CsK2Au3Bi2 (R-3m)

CsK2Au3Bi2 was built from CsRb2Au3As2 (R-3m; itself a constructed crystal) by replacing As by Bi, then replacing Rb by K.

Method
r2SCAN: meta-GGA DFT (our DFT code), gave the structure
HSE06: hybrid DFT (our DFT code), at the r2SCAN geometry
PBEsol: plane-wave DFT (our DFT code), relaxed for itself
HISS+SOC: hybrid DFT (our DFT code), at the r2SCAN geometry

Computing times, on virtual CPUs of a shared AMD EPYC server
Method | k-points | One run
r2SCAN (our DFT code) | 5×5×5 | 62 s on 1 CPU
PBEsol (our DFT code) | 5×5×5 | 28 s on 1 CPU
LAK (VASP) | 5×5×5 | not given
HSE06 (our DFT code) | 3×3×3 | 36 s on 2 CPUs
HISS+SOC (our DFT code) | 3×3×3 | 2.5 min on 4 CPUs
One run is the wall time to compute the 8-atom cell from scratch, at fixed geometry with those k-points, plus any analysis of its bands, orbitals and charges, which differs between methods.

HISS is a doubly range-separated hybrid on PBE, with exact exchange only at middle range.

Structure
The crystal is trigonal (R-3m). Its primitive cell in JSON:
{"lattice_angstrom": [[3.2117, 1.8543, 7.4393], [-3.2117, 1.8543, 7.4393], [0.0, -3.7086, 7.4393]], "species": ["Bi", "Bi", "K", "K", "Cs", "Au", "Au", "Au"], "fractional": [[0.2583, 0.2583, 0.2583], [0.7417, 0.7417, 0.7417], [0.423, 0.423, 0.423], [0.577, 0.577, 0.577], [0.0, 0.0, 0.0], [0.0, 0.0, 0.5], [0.5, 0.0, 0.0], [0.0, 0.5, 0.0]]}

Properties
Band gap (eV): r2SCAN gives 1.11, HSE06 gives 1.31, PBEsol gives 0.71, HISS+SOC gives 1.21
Formation energy (eV/atom): r2SCAN gives −0.469, PBEsol gives −0.349
Volume per atom (Å³): r2SCAN gives 33.23, PBEsol gives 31.60
Bulk modulus (GPa): PBEsol gives 21
Harmonic-mean electron mass (m_e): r2SCAN gives 0.230, PBEsol gives 0.148
Harmonic-mean hole mass (m_e): r2SCAN gives 0.32, PBEsol gives 0.28

In r2SCAN the gap is indirect. LAK in the program VASP disagrees on the volume per atom, giving 35.82 Å³.

Stability
At 0 K, r2SCAN finds a vibration that is very soft or unstable, though PBEsol finds no imaginary vibration at the zone centre.